Relaxed structures from a DFT study of an adlayer of CN on Si-terminated Mo3Si(110)

They can include metastable forms and reference structures, such as a clean host or a free molecule. Learned potentials proposed many of the starting structures, and made any amorphous part.

A slab (C8Mo48N8Si24), relaxed in rev-vdW-DF2 with the first 32 atoms held:
88
Lattice="11.9807 0 0 -3.9936 11.2955 0 0 0 22.5" pbc="T T F"
Si 5.99 0 6
Si 9.984 1.412 6
Si 1.997 2.824 6
Si 5.99 4.236 6
Si -1.997 5.648 6
Si 1.997 7.06 6
Si 5.99 8.472 6
Si -1.997 9.884 6
Mo 0.499 0.706 6.865
Mo 3.494 0.706 6.865
Mo -0.499 3.53 6.865
Mo 8.486 3.53 6.865
Mo 4.493 6.354 6.865
Mo 7.488 6.354 6.865
Mo 0.499 9.178 6.865
Mo 3.494 9.178 6.865
Mo 7.987 0.706 7.729
Mo 5.99 2.118 7.729
Mo 3.994 3.53 7.729
Mo 1.997 4.942 7.729
Mo 0 6.354 7.729
Mo -1.997 7.766 7.729
Mo 7.987 9.178 7.729
Mo 5.99 10.589 7.729
Mo 1.498 2.118 8.594
Mo 10.483 2.118 8.594
Mo 6.489 4.942 8.594
Mo 9.485 4.942 8.594
Mo 2.496 7.766 8.594
Mo 5.491 7.766 8.594
Mo -1.498 10.589 8.594
Mo 1.498 10.589 8.594
Si 4.002 1.426 9.431
Si 7.972 2.808 9.435
Si 0.008 4.244 9.44
Si 3.983 5.638 9.435
Si 7.993 7.074 9.428
Si -0.012 8.462 9.434
Si 3.995 9.889 9.438
Si 7.982 11.284 9.421
Mo 9.445 0.618 10.308
Mo 2.551 3.608 10.345
Mo 1.443 6.276 10.345
Mo -1.439 6.436 10.345
Mo -2.558 9.1 10.343
Mo 6.543 9.265 10.344
Mo 6.555 0.783 10.353
Mo 5.435 3.446 10.35
Mo 1.989 0.71 11.11
Mo -0.016 2.102 11.132
Mo 9.972 3.51 11.097
Mo 7.985 4.944 11.101
Mo 5.984 6.363 11.104
Mo 3.998 7.784 11.113
Mo 1.993 9.18 11.11
Mo -0.001 10.597 11.106
Mo 4.362 1.901 12.123
Mo 7.653 2.288 12.128
Mo 0.374 4.738 12.117
Mo 3.644 5.132 12.12
Mo 8.36 7.545 12.109
Mo -0.345 7.952 12.119
Mo 4.404 10.422 12.15
Mo 7.617 10.793 12.191
Si 5.941 0.019 12.716
Si 9.939 1.347 12.675
Si 1.942 2.853 12.716
Si 5.954 4.295 12.697
Si 9.927 5.646 12.7
Si 1.962 7.105 12.715
Si 5.961 8.529 12.73
Si -2.035 9.939 12.697
C -1.165 9.013 14.048
C 3.099 2.295 14.058
C 6.832 3.385 14.056
C -0.898 5.116 14.053
C 2.87 6.198 14.059
C 7.093 7.87 14.052
C 3.069 10.741 14.08
C 7.76 10.772 14.278
N 4.136 1.818 14.431
N 0.142 4.654 14.434
N 3.662 5.375 14.431
N 8.121 7.363 14.409
N -0.372 8.197 14.428
N 7.592 2.553 14.459
N 4.089 10.254 14.477
N 7.914 10.828 15.442

A slab (C8Mo48N8Si24), relaxed in rev-vdW-DF2 with the first 32 atoms held:
88
Lattice="11.9807 0 0 -3.9936 11.2955 0 0 0 22.5" pbc="T T F"
Si 5.99 0 6
Si 9.984 1.412 6
Si 1.997 2.824 6
Si 5.99 4.236 6
Si -1.997 5.648 6
Si 1.997 7.06 6
Si 5.99 8.472 6
Si -1.997 9.884 6
Mo 0.499 0.706 6.865
Mo 3.494 0.706 6.865
Mo -0.499 3.53 6.865
Mo 8.486 3.53 6.865
Mo 4.493 6.354 6.865
Mo 7.488 6.354 6.865
Mo 0.499 9.178 6.865
Mo 3.494 9.178 6.865
Mo 7.987 0.706 7.729
Mo 5.99 2.118 7.729
Mo 3.994 3.53 7.729
Mo 1.997 4.942 7.729
Mo 0 6.354 7.729
Mo -1.997 7.766 7.729
Mo 7.987 9.178 7.729
Mo 5.99 10.589 7.729
Mo 1.498 2.118 8.594
Mo 10.483 2.118 8.594
Mo 6.489 4.942 8.594
Mo 9.485 4.942 8.594
Mo 2.496 7.766 8.594
Mo 5.491 7.766 8.594
Mo -1.498 10.589 8.594
Mo 1.498 10.589 8.594
Si 4.001 1.418 9.439
Si 7.974 2.813 9.432
Si 0.002 4.252 9.433
Si 3.992 5.646 9.429
Si 7.99 7.062 9.427
Si -0.009 8.453 9.429
Si 4.012 9.9 9.433
Si 7.977 11.293 9.44
Mo 5.432 3.46 10.343
Mo 2.549 3.612 10.338
Mo -2.557 9.092 10.311
Mo 6.561 9.243 10.317
Mo 9.434 0.616 10.359
Mo 6.547 0.791 10.353
Mo 1.454 6.261 10.351
Mo -1.454 6.449 10.357
Mo 1.978 0.686 11.101
Mo 0.004 2.127 11.11
Mo 9.973 3.53 11.101
Mo 7.982 4.956 11.115
Mo 6.005 6.38 11.148
Mo 4.017 7.783 11.127
Mo 2.004 9.179 11.073
Mo -0.023 10.564 11.12
Mo 4.363 1.909 12.102
Mo 7.643 2.323 12.124
Mo 0.376 4.715 12.119
Mo -0.381 7.99 12.119
Mo 4.374 10.369 12.136
Mo 3.629 5.131 12.175
Mo 8.364 7.606 12.233
Mo 7.628 10.733 12.153
Si 9.945 1.469 12.707
Si 1.966 2.849 12.722
Si 5.938 4.288 12.722
Si 9.903 5.668 12.708
Si 2.097 7.051 12.693
Si 6.059 8.554 12.695
Si -2.068 9.807 12.682
Si 1.917 11.293 12.692
C -0.932 5.09 14.036
C 0.96 7.609 14.034
C 10.847 0.609 14.081
C 3.099 2.219 14.056
C 6.831 3.368 14.062
C 3.068 10.79 14.055
C 3.593 5.167 14.26
C 8.5 7.472 14.315
N 4.135 1.729 14.41
N 7.631 2.548 14.424
N 0.103 4.613 14.413
N -0.08 8.055 14.424
N 4.111 10.359 14.453
N 7.636 11.101 14.493
N 3.597 5.252 15.433
N 8.559 7.294 15.475

A slab (C12Mo48N12Si24), relaxed in rev-vdW-DF2 with the first 32 atoms held:
96
Lattice="11.9807 0 0 -3.9936 11.2955 0 0 0 22.5" pbc="T T F"
Si 5.99 0 6
Si 9.984 1.412 6
Si 1.997 2.824 6
Si 5.99 4.236 6
Si -1.997 5.648 6
Si 1.997 7.06 6
Si 5.99 8.472 6
Si -1.997 9.884 6
Mo 0.499 0.706 6.865
Mo 3.494 0.706 6.865
Mo -0.499 3.53 6.865
Mo 8.486 3.53 6.865
Mo 4.493 6.354 6.865
Mo 7.488 6.354 6.865
Mo 0.499 9.178 6.865
Mo 3.494 9.178 6.865
Mo 7.987 0.706 7.729
Mo 5.99 2.118 7.729
Mo 3.994 3.53 7.729
Mo 1.997 4.942 7.729
Mo 0 6.354 7.729
Mo -1.997 7.766 7.729
Mo 7.987 9.178 7.729
Mo 5.99 10.589 7.729
Mo 1.498 2.118 8.594
Mo 10.483 2.118 8.594
Mo 6.489 4.942 8.594
Mo 9.485 4.942 8.594
Mo 2.496 7.766 8.594
Mo 5.491 7.766 8.594
Mo -1.498 10.589 8.594
Mo 1.498 10.589 8.594
Si 4.002 1.43 9.44
Si 7.966 2.847 9.435
Si 3.993 9.879 9.439
Si 7.981 11.276 9.418
Si -0.003 4.222 9.455
Si 4 5.664 9.481
Si 7.979 7.04 9.476
Si 0.025 8.456 9.455
Mo 9.5 0.714 10.3
Mo 6.517 0.753 10.287
Mo 5.433 3.503 10.317
Mo 2.507 3.588 10.318
Mo -1.456 6.366 10.316
Mo -2.472 9.147 10.274
Mo 6.53 9.204 10.309
Mo 1.492 6.346 10.376
Mo 1.988 0.709 11.056
Mo -0.022 2.042 11.146
Mo 9.903 3.513 11.148
Mo 0.035 10.597 11.095
Mo 8.001 4.95 11.208
Mo 5.941 6.374 11.225
Mo 4.028 7.77 11.204
Mo 2.008 9.238 11.182
Mo 7.415 2.248 12.04
Mo 4.29 1.881 12.145
Mo 3.463 4.946 12.104
Mo 8.487 7.72 12.063
Mo -0.47 7.849 12.1
Mo 4.554 10.646 12.067
Mo 7.693 10.588 12.068
Mo 0.408 4.69 12.171
Si 6.057 0.127 12.837
Si 2.011 2.696 12.844
Si 5.697 3.942 12.832
Si -1.999 9.786 12.848
Si -1.909 5.78 12.862
Si 6.141 8.643 12.852
N 10.522 2.227 12.98
C -0.756 3.277 12.966
C 7.461 6.331 13.048
Si 1.705 6.968 12.964
C 3.552 9.26 13
N 2.859 8.224 13.125
N 6.72 5.325 13.171
C 3.44 0.472 13.379
C 1.635 5.039 13.691
Si 9.585 0.882 13.811
C 7.885 2.28 14.043
N -1.134 10.889 14.008
N 2.58 5.744 14.125
C 0.135 7.843 14.136
C 7.504 11.062 14.058
C 1.641 2.432 14.638
C 9.729 5.321 14.613
C 5.761 8.143 14.585
C 1.99 11.029 14.637
N 10.91 0.29 14.969
N 8.576 1.933 14.965
N 0.522 7.814 15.253
N 9.486 5.009 15.71
N 5.49 7.784 15.662
N 1.398 2.315 15.773
N 2.04 10.83 15.785

A slab (C12Mo48N12Si24), relaxed in rev-vdW-DF2 with the first 32 atoms held:
96
Lattice="11.9807 0 0 -3.9936 11.2955 0 0 0 22.5" pbc="T T F"
Si 5.99 0 6
Si 9.984 1.412 6
Si 1.997 2.824 6
Si 5.99 4.236 6
Si -1.997 5.648 6
Si 1.997 7.06 6
Si 5.99 8.472 6
Si -1.997 9.884 6
Mo 0.499 0.706 6.865
Mo 3.494 0.706 6.865
Mo -0.499 3.53 6.865
Mo 8.486 3.53 6.865
Mo 4.493 6.354 6.865
Mo 7.488 6.354 6.865
Mo 0.499 9.178 6.865
Mo 3.494 9.178 6.865
Mo 7.987 0.706 7.729
Mo 5.99 2.118 7.729
Mo 3.994 3.53 7.729
Mo 1.997 4.942 7.729
Mo 0 6.354 7.729
Mo -1.997 7.766 7.729
Mo 7.987 9.178 7.729
Mo 5.99 10.589 7.729
Mo 1.498 2.118 8.594
Mo 10.483 2.118 8.594
Mo 6.489 4.942 8.594
Mo 9.485 4.942 8.594
Mo 2.496 7.766 8.594
Mo 5.491 7.766 8.594
Mo -1.498 10.589 8.594
Mo 1.498 10.589 8.594
Si 7.978 2.812 9.436
Si -0.007 4.216 9.45
Si 7.976 7.05 9.446
Si 3.989 1.401 9.453
Si 3.977 5.663 9.451
Si 0.01 8.479 9.474
Si 3.976 9.866 9.462
Si -3.978 11.283 9.467
Mo 6.51 0.745 10.307
Mo 9.506 0.687 10.284
Mo 5.467 3.542 10.299
Mo 2.498 3.561 10.301
Mo 1.463 6.33 10.297
Mo -1.477 6.37 10.296
Mo -2.488 9.159 10.32
Mo 6.515 9.195 10.302
Mo 9.938 3.527 11.135
Mo 7.988 4.89 11.138
Mo 1.978 0.732 11.173
Mo 0.01 2.062 11.17
Mo 5.922 6.338 11.166
Mo 4.015 7.749 11.218
Mo 1.961 9.181 11.225
Mo 0.026 10.571 11.191
Mo 7.531 2.171 12.023
Mo 8.397 7.612 11.979
Mo 4.458 10.604 12.037
Mo 4.532 2.095 12.058
Mo 0.377 4.798 12.062
Mo 3.426 5.037 12.082
Mo -0.483 7.771 12.141
Mo 7.616 10.533 12.124
Si 6.049 0.071 12.835
Si 2.09 2.938 12.837
Si -1.945 5.739 12.827
Si 1.762 6.818 12.83
Si 6.086 8.593 12.844
N 10.585 2.32 12.925
N 6.648 5.15 12.932
C 3.438 0.726 12.992
C -0.645 3.352 12.991
C 7.388 6.197 12.972
C 3.546 9.163 13.043
N -1.248 10.962 13.033
N 2.806 8.161 13.213
Si -2.267 9.545 13.175
Si 9.505 1.017 13.54
Si 5.798 3.687 13.549
C 4.052 4.977 14.068
C -0.916 8.335 14.102
C 7.278 11.134 14.063
N 8.302 2.155 14.274
C 7.326 2.87 14.252
C 1.738 2.461 14.585
C 9.668 5.25 14.572
C 5.764 8.104 14.595
C 1.764 10.974 14.617
N 10.611 0.419 14.893
N 4.829 4.567 14.89
N -1.604 8.953 14.885
N 1.512 2.133 15.682
N 9.403 4.912 15.657
N 5.537 7.794 15.696
N 1.578 10.708 15.738

A slab (C12Mo48N12Si24), relaxed in rev-vdW-DF2 with the first 32 atoms held:
96
Lattice="11.9807 0 0 -3.9936 11.2955 0 0 0 22.5" pbc="T T F"
Si 5.99 0 6
Si 9.984 1.412 6
Si 1.997 2.824 6
Si 5.99 4.236 6
Si -1.997 5.648 6
Si 1.997 7.06 6
Si 5.99 8.472 6
Si -1.997 9.884 6
Mo 0.499 0.706 6.865
Mo 3.494 0.706 6.865
Mo -0.499 3.53 6.865
Mo 8.486 3.53 6.865
Mo 4.493 6.354 6.865
Mo 7.488 6.354 6.865
Mo 0.499 9.178 6.865
Mo 3.494 9.178 6.865
Mo 7.987 0.706 7.729
Mo 5.99 2.118 7.729
Mo 3.994 3.53 7.729
Mo 1.997 4.942 7.729
Mo 0 6.354 7.729
Mo -1.997 7.766 7.729
Mo 7.987 9.178 7.729
Mo 5.99 10.589 7.729
Mo 1.498 2.118 8.594
Mo 10.483 2.118 8.594
Mo 6.489 4.942 8.594
Mo 9.485 4.942 8.594
Mo 2.496 7.766 8.594
Mo 5.491 7.766 8.594
Mo -1.498 10.589 8.594
Mo 1.498 10.589 8.594
Si -0.002 0.01 9.436
Si 3.991 1.412 9.432
Si 7.977 2.836 9.439
Si 3.994 5.646 9.44
Si 0.013 8.47 9.448
Si 0.003 4.211 9.471
Si 7.973 7.045 9.469
Si 3.98 9.878 9.45
Mo 6.507 0.727 10.3
Mo 9.479 0.712 10.316
Mo 5.445 3.466 10.293
Mo 2.516 3.562 10.335
Mo 1.467 6.346 10.344
Mo -1.474 6.375 10.291
Mo -2.495 9.167 10.26
Mo 6.508 9.22 10.291
Mo 2.004 0.699 11.133
Mo 0.017 10.589 11.143
Mo -0.005 2.057 11.195
Mo 9.936 3.537 11.153
Mo 7.993 4.926 11.209
Mo 5.944 6.363 11.201
Mo 4.019 7.735 11.171
Mo 1.988 9.189 11.19
Mo 7.46 2.216 12.043
Mo 3.458 4.97 12.03
Mo 8.449 7.737 11.998
Mo 7.647 10.585 12.045
Mo 4.398 1.906 12.107
Mo 0.411 4.812 12.111
Mo -0.532 7.873 12.08
Mo 4.498 10.621 12.093
Si 5.728 3.966 12.786
Si -1.959 5.805 12.845
Si 5.971 0.082 12.861
Si 6.126 8.648 12.852
Si -1.99 9.871 12.857
N 10.532 2.309 12.957
C -0.702 3.35 12.962
C 7.48 6.353 13.033
C 3.53 9.138 12.97
Si 2.043 2.39 13.104
N 2.909 8.031 13.092
N 6.733 5.345 13.157
Si 1.539 6.995 13.209
C 2.095 4.178 13.42
Si 9.574 0.959 13.759
N 1.853 5.4 13.807
C 7.879 2.296 14.048
C 7.458 11.111 14.026
C 3.707 1.749 14.058
C 0.02 7.897 14.102
C 9.759 5.368 14.616
C 5.716 8.064 14.555
C -1.826 10.059 14.688
C 1.942 10.953 14.655
N 2.773 1.757 14.824
N 10.915 0.38 14.943
N 8.573 1.981 14.982
N 0.802 7.683 14.988
N 5.4 7.611 15.582
N 9.602 5.073 15.734
N 1.953 10.714 15.797
N -1.782 10.083 15.854

A slab (C12Mo48N12Si24), relaxed in rev-vdW-DF2 with the first 32 atoms held:
96
Lattice="11.9807 0 0 -3.9936 11.2955 0 0 0 22.5" pbc="T T F"
Si 5.99 0 6
Si 9.984 1.412 6
Si 1.997 2.824 6
Si 5.99 4.236 6
Si -1.997 5.648 6
Si 1.997 7.06 6
Si 5.99 8.472 6
Si -1.997 9.884 6
Mo 0.499 0.706 6.865
Mo 3.494 0.706 6.865
Mo -0.499 3.53 6.865
Mo 8.486 3.53 6.865
Mo 4.493 6.354 6.865
Mo 7.488 6.354 6.865
Mo 0.499 9.178 6.865
Mo 3.494 9.178 6.865
Mo 7.987 0.706 7.729
Mo 5.99 2.118 7.729
Mo 3.994 3.53 7.729
Mo 1.997 4.942 7.729
Mo 0 6.354 7.729
Mo -1.997 7.766 7.729
Mo 7.987 9.178 7.729
Mo 5.99 10.589 7.729
Mo 1.498 2.118 8.594
Mo 10.483 2.118 8.594
Mo 6.489 4.942 8.594
Mo 9.485 4.942 8.594
Mo 2.496 7.766 8.594
Mo 5.491 7.766 8.594
Mo -1.498 10.589 8.594
Mo 1.498 10.589 8.594
Si 7.988 2.818 9.448
Si -0.011 4.22 9.442
Si 3.987 5.647 9.448
Si 3.983 9.868 9.442
Si 3.984 1.399 9.464
Si 7.97 7.036 9.461
Si -0.011 8.488 9.471
Si -3.974 11.291 9.471
Mo 6.509 0.729 10.294
Mo 9.501 0.684 10.285
Mo 5.492 3.531 10.311
Mo 2.512 3.556 10.294
Mo -1.503 6.388 10.297
Mo 1.472 6.361 10.285
Mo -2.517 9.147 10.302
Mo 6.524 9.184 10.297
Mo 1.977 0.727 11.229
Mo 0.023 2.069 11.179
Mo 9.952 3.534 11.156
Mo 7.986 4.875 11.171
Mo 5.928 6.331 11.171
Mo 4.008 7.737 11.156
Mo 1.943 9.183 11.179
Mo 0.027 10.578 11.229
Mo 0.419 4.863 11.96
Mo 4.445 10.488 11.96
Mo 7.635 2.072 12.073
Mo 4.518 2.154 12.092
Mo 3.402 5.065 12.073
Mo 8.364 7.592 12.071
Mo -0.534 7.807 12.136
Mo 7.539 10.57 12.136
Si 6.105 0.132 12.846
Si 2.083 2.976 12.846
Si -1.932 5.734 12.836
Si 6.05 8.561 12.836
Si -2.189 9.611 12.832
C 3.515 0.736 13.048
N 10.709 2.435 12.998
C -0.559 3.483 12.989
N 6.599 5.097 12.973
C 7.337 6.14 13.013
N 2.72 8.085 12.998
C 3.47 9.106 12.989
Si 9.712 1.016 13.208
Si 1.715 6.672 13.208
N -1.201 11.01 13.193
Si 5.642 3.743 13.777
C 7.503 2.601 14.045
C 3.945 5.116 14.045
C 0.136 7.609 14.104
C 7.129 11.136 14.104
C 1.708 2.496 14.588
C 9.764 5.261 14.597
C 5.699 8.136 14.597
C 1.783 10.914 14.588
N 10.423 0.447 14.886
N 0.941 7.151 14.886
N 6.947 3.139 14.971
N 4.637 4.772 14.972
N 1.468 2.13 15.67
N 9.602 4.952 15.71
N 5.462 7.879 15.71
N 1.518 10.566 15.67

A slab (C16Mo48N16Si24), relaxed in rev-vdW-DF2 with the first 32 atoms held:
104
Lattice="11.9807 0 0 -3.9936 11.2955 0 0 0 22.5" pbc="T T F"
Si 5.99 0 6
Si 9.984 1.412 6
Si 1.997 2.824 6
Si 5.99 4.236 6
Si -1.997 5.648 6
Si 1.997 7.06 6
Si 5.99 8.472 6
Si -1.997 9.884 6
Mo 0.499 0.706 6.865
Mo 3.494 0.706 6.865
Mo -0.499 3.53 6.865
Mo 8.486 3.53 6.865
Mo 4.493 6.354 6.865
Mo 7.488 6.354 6.865
Mo 0.499 9.178 6.865
Mo 3.494 9.178 6.865
Mo 7.987 0.706 7.729
Mo 5.99 2.118 7.729
Mo 3.994 3.53 7.729
Mo 1.997 4.942 7.729
Mo 0 6.354 7.729
Mo -1.997 7.766 7.729
Mo 7.987 9.178 7.729
Mo 5.99 10.589 7.729
Mo 1.498 2.118 8.594
Mo 10.483 2.118 8.594
Mo 6.489 4.942 8.594
Mo 9.485 4.942 8.594
Mo 2.496 7.766 8.594
Mo 5.491 7.766 8.594
Mo -1.498 10.589 8.594
Mo 1.498 10.589 8.594
Si 4.019 1.445 9.438
Si 7.986 2.839 9.418
Si 3.981 5.628 9.423
Si 8.009 7.062 9.449
Si -0.013 8.474 9.419
Si 3.998 9.892 9.406
Si -3.989 11.289 9.426
Si 0.008 4.24 9.467
Mo 9.49 0.705 10.335
Mo 6.536 0.762 10.311
Mo 2.518 3.582 10.329
Mo -1.476 6.383 10.321
Mo 1.453 6.358 10.342
Mo -2.494 9.162 10.343
Mo 6.532 9.215 10.31
Mo 5.491 3.535 10.389
Mo 2.025 0.758 11.085
Mo 5.979 6.397 11.082
Mo 3.998 7.735 11.086
Mo 1.959 9.176 11.112
Mo 0.047 10.628 11.088
Mo 0.004 2.083 11.16
Mo 9.954 3.534 11.163
Mo 8 4.955 11.154
Mo 7.485 2.31 12.01
Mo 3.527 5.059 12.03
Mo -0.497 7.929 12.042
Mo 7.67 10.673 12.049
Mo 4.428 10.465 12.082
Mo 4.431 1.982 12.242
Mo 8.36 7.665 12.232
Mo 0.444 4.848 12.286
Si 6.062 0.092 12.825
Si 6.062 8.583 12.835
Si 2.069 2.861 12.853
C -0.648 3.319 12.884
Si -1.901 5.832 12.879
N 2.68 7.944 12.878
C 3.379 8.999 12.855
Si -2.115 9.733 12.941
C 7.436 6.097 13.013
C 3.369 0.457 13.069
N 10.624 2.274 13.056
Si 5.552 4.186 13.191
N 7.035 5.039 13.56
Si 1.762 6.639 13.676
N -1.127 10.915 13.839
C 8.153 2.575 13.949
C 4.877 11.004 13.931
C 11.816 0.06 13.952
C 0.142 8.033 13.99
C 4.988 2.48 14.201
C 4.34 5.296 14.23
C 8.819 8.331 14.188
N 3.286 5.876 14.253
C 0.664 5.028 14.352
Si 10.105 1.459 14.615
C 5.661 8.129 14.578
C 1.905 10.92 14.6
C 1.981 2.482 14.657
C 9.765 5.47 14.66
N 0.939 7.785 14.864
N 11.671 0.725 14.966
N 8.828 2.626 14.957
N 9.144 0.049 15.058
N 5.412 2.981 15.195
N -2.835 8.78 15.233
N 0.825 5.108 15.52
N 5.387 7.809 15.665
N 1.878 10.65 15.734
N 2.067 2.265 15.8
N 9.599 5.304 15.802

A slab (C16Mo48N16Si24), relaxed in rev-vdW-DF2 with the first 32 atoms held:
104
Lattice="11.9807 0 0 -3.9936 11.2955 0 0 0 22.5" pbc="T T F"
Si 5.99 0 6
Si 9.984 1.412 6
Si 1.997 2.824 6
Si 5.99 4.236 6
Si -1.997 5.648 6
Si 1.997 7.06 6
Si 5.99 8.472 6
Si -1.997 9.884 6
Mo 0.499 0.706 6.865
Mo 3.494 0.706 6.865
Mo -0.499 3.53 6.865
Mo 8.486 3.53 6.865
Mo 4.493 6.354 6.865
Mo 7.488 6.354 6.865
Mo 0.499 9.178 6.865
Mo 3.494 9.178 6.865
Mo 7.987 0.706 7.729
Mo 5.99 2.118 7.729
Mo 3.994 3.53 7.729
Mo 1.997 4.942 7.729
Mo 0 6.354 7.729
Mo -1.997 7.766 7.729
Mo 7.987 9.178 7.729
Mo 5.99 10.589 7.729
Mo 1.498 2.118 8.594
Mo 10.483 2.118 8.594
Mo 6.489 4.942 8.594
Mo 9.485 4.942 8.594
Mo 2.496 7.766 8.594
Mo 5.491 7.766 8.594
Mo -1.498 10.589 8.594
Mo 1.498 10.589 8.594
Si 4.019 1.445 9.438
Si 7.986 2.839 9.418
Si 3.981 5.628 9.424
Si 8.008 7.063 9.45
Si -0.013 8.475 9.419
Si 3.998 9.892 9.406
Si -3.989 11.289 9.427
Si 0.008 4.24 9.467
Mo 9.49 0.706 10.335
Mo 6.536 0.762 10.311
Mo 2.518 3.583 10.329
Mo -1.476 6.383 10.321
Mo 1.453 6.359 10.342
Mo -2.494 9.162 10.343
Mo 6.532 9.215 10.31
Mo 5.491 3.535 10.39
Mo 2.025 0.758 11.085
Mo 5.978 6.397 11.082
Mo 3.997 7.735 11.086
Mo 1.96 9.176 11.112
Mo 0.047 10.628 11.088
Mo 0.004 2.083 11.16
Mo 9.954 3.534 11.163
Mo 8 4.955 11.153
Mo 7.485 2.31 12.009
Mo 3.527 5.058 12.03
Mo -0.497 7.929 12.042
Mo 7.67 10.672 12.049
Mo 4.428 10.466 12.081
Mo 4.431 1.982 12.241
Mo 8.359 7.664 12.232
Mo 0.443 4.849 12.286
Si 6.063 0.092 12.825
Si 6.061 8.584 12.836
Si 2.069 2.863 12.853
C -0.647 3.319 12.884
Si -1.901 5.833 12.88
N 2.68 7.945 12.878
C 3.379 9 12.856
Si -2.116 9.734 12.941
C 7.436 6.097 13.014
C 3.368 0.457 13.067
N 10.624 2.275 13.055
Si 5.551 4.188 13.197
N 7.035 5.039 13.561
Si 1.76 6.641 13.675
N -1.126 10.916 13.838
C 8.153 2.575 13.949
C 4.877 11.006 13.93
C 11.815 0.061 13.951
C 0.142 8.035 13.99
C 4.988 2.479 14.198
C 4.338 5.299 14.232
C 8.818 8.331 14.188
N 3.283 5.878 14.253
C 0.664 5.029 14.351
Si 10.104 1.459 14.613
C 5.66 8.131 14.578
C 1.902 10.924 14.601
C 1.981 2.485 14.658
C 9.766 5.472 14.661
N 0.939 7.787 14.865
N 11.67 0.724 14.966
N 8.828 2.627 14.957
N 9.143 0.05 15.057
N 5.414 2.989 15.187
N -2.835 8.78 15.233
N 0.824 5.11 15.52
N 5.385 7.815 15.667
N 1.875 10.659 15.736
N 2.063 2.269 15.8
N 9.597 5.305 15.802

A slab (C16Mo48N16Si24), relaxed in rev-vdW-DF2 with the first 32 atoms held:
104
Lattice="11.9807 0 0 -3.9936 11.2955 0 0 0 22.5" pbc="T T F"
Si 5.99 0 6
Si 9.984 1.412 6
Si 1.997 2.824 6
Si 5.99 4.236 6
Si -1.997 5.648 6
Si 1.997 7.06 6
Si 5.99 8.472 6
Si -1.997 9.884 6
Mo 0.499 0.706 6.865
Mo 3.494 0.706 6.865
Mo -0.499 3.53 6.865
Mo 8.486 3.53 6.865
Mo 4.493 6.354 6.865
Mo 7.488 6.354 6.865
Mo 0.499 9.178 6.865
Mo 3.494 9.178 6.865
Mo 7.987 0.706 7.729
Mo 5.99 2.118 7.729
Mo 3.994 3.53 7.729
Mo 1.997 4.942 7.729
Mo 0 6.354 7.729
Mo -1.997 7.766 7.729
Mo 7.987 9.178 7.729
Mo 5.99 10.589 7.729
Mo 1.498 2.118 8.594
Mo 10.483 2.118 8.594
Mo 6.489 4.942 8.594
Mo 9.485 4.942 8.594
Mo 2.496 7.766 8.594
Mo 5.491 7.766 8.594
Mo -1.498 10.589 8.594
Mo 1.498 10.589 8.594
Si 4.015 1.442 9.444
Si 7.984 2.826 9.416
Si 0.022 4.266 9.446
Si 3.984 5.632 9.448
Si 7.989 7.069 9.45
Si 0.004 8.469 9.414
Si 7.975 11.278 9.416
Si 4.002 9.887 9.451
Mo 6.532 0.728 10.32
Mo 9.478 0.702 10.336
Mo 2.531 3.586 10.346
Mo -1.49 6.401 10.318
Mo -2.498 9.168 10.338
Mo 6.512 9.21 10.341
Mo 5.503 3.488 10.356
Mo 1.461 6.342 10.357
Mo 2.005 0.735 11.068
Mo 0.025 2.138 11.068
Mo 9.981 3.575 11.089
Mo 7.993 4.925 11.144
Mo 5.947 6.369 11.124
Mo 4.015 7.73 11.131
Mo 1.976 9.178 11.148
Mo 0.042 10.602 11.09
Mo 7.617 2.186 12.023
Mo -0.48 7.909 12.014
Mo 3.512 5.002 12.09
Mo 7.601 10.747 12.063
Mo 8.417 7.659 12.226
Mo 4.418 10.495 12.221
Mo 4.371 2.02 12.251
Mo 0.446 4.799 12.251
Si 6.052 0.118 12.858
Si 9.947 1.203 12.943
Si 1.96 2.767 12.861
N 6.557 5.183 12.906
Si -1.91 5.744 12.86
C 7.321 6.194 12.935
N 2.7 7.926 12.929
Si 6.119 8.651 12.892
C 3.399 8.983 12.935
Si -2.18 9.774 12.944
C 3.343 0.379 12.96
C -0.76 3.288 12.961
Si 5.601 3.879 13.681
N 10.607 2.601 13.814
Si 1.834 6.592 13.766
N -1.084 10.865 13.816
C 7.479 2.803 13.99
C 0.136 7.98 13.982
C 7.762 10.972 14.118
C 8.99 8.247 14.164
C 4.784 11.231 14.159
C 4.468 2.275 14.313
C 0.695 4.972 14.299
N 4.373 5.05 14.283
C 3.408 5.77 14.334
C 1.611 2.291 14.599
C 9.683 5.334 14.611
C 5.699 8.101 14.599
C 1.813 10.892 14.604
N 6.965 3.471 14.852
N 0.926 7.756 14.864
N 8.961 0.396 15.234
N -2.618 8.569 15.241
N 7.813 11.04 15.294
N 0.998 5.142 15.436
N 4.516 2.494 15.476
N 5.351 7.677 15.628
N 1.426 2.062 15.726
N 9.421 5.118 15.726
N 1.721 10.546 15.714
